Crystal record: FrKI2 (R-3m)

The starting structure is a guess, made by putting other elements into another crystal's structure, with its cell estimated from like compounds, by learned potentials and a fit to DFT's volumes.

Structure relaxed by HSE06 in our DFT code. Also run on that structure: TPSS (VASP). Relaxed separately: r2SCAN (our DFT code) and the machine-learned potential PET-MAD-S 1.6.

Computing times, on virtual CPUs of a shared AMD EPYC server
Method | k-points | One run
HSE06 (our DFT code) | 6×6×6 | 46 s on 6 CPUs
HSE06 (VASP) | 3×3×3 | not given
r2SCAN (our DFT code) | 6×6×6 | 48 s on 1 CPU
TPSS (VASP) | 6×6×6 | not given
mBEEF (VASP) | 6×6×6 | not given
HISS (our DFT code) | 3×3×3 | 59 s on 1 CPU
PET-MAD-S 1.6 | n/a | under 1 s on 1 CPU
One run is the wall time to compute the 4-atom cell from scratch, at fixed geometry with those k-points, plus any analysis of its bands, orbitals and charges, which differs between methods. Semilocal runs correct the energies, forces and stresses of HSE06 (VASP) and HISS (our DFT code) for a coarse k-mesh, and a single run's time leaves them out.

Spin-orbit coupling is left out of the properties listed below, though the crystal holds I. The formation energy's elemental references include the I2 molecule.

{"space_group": "R-3m (No. 166, hexagonal axes)", "abc_angstrom": [5.312, 5.312, 26.397], "angles": [90, 90, 120], "sites": [["K", "3b", 0, 0, 0.5], ["I", "6c", 0, 0, 0.2404], ["Fr", "3a", 0, 0, 0]]}

Fr has 6 I at 3.93 Å; K has 6 I at 3.63 Å.

Band gap (eV): HSE06 gives 4.56, r2SCAN gives 4.17, TPSS gives 4.07
Formation energy (eV/atom): HSE06 gives −1.681, r2SCAN gives −1.816, PET-MAD-S 1.6 gives −1.808
Volume per atom (Å³): HSE06 gives 53.76, r2SCAN gives 52.93, PET-MAD-S 1.6 gives 53.57
Bulk modulus (GPa): PET-MAD-S 1.6 gives 9
Harmonic-mean electron mass (m_e): r2SCAN gives 0.338, TPSS gives 0.343
Harmonic-mean hole mass (m_e): r2SCAN gives 1.24, TPSS gives 1.27
Shear modulus (GPa): PET-MAD-S 1.6 gives 5

In HSE06 the gap is direct; the valence edge is mainly I p; the conduction edge is mainly I s and Fr s.

At 0 K, PBEsol in our DFT code finds no imaginary vibration at the zone centre.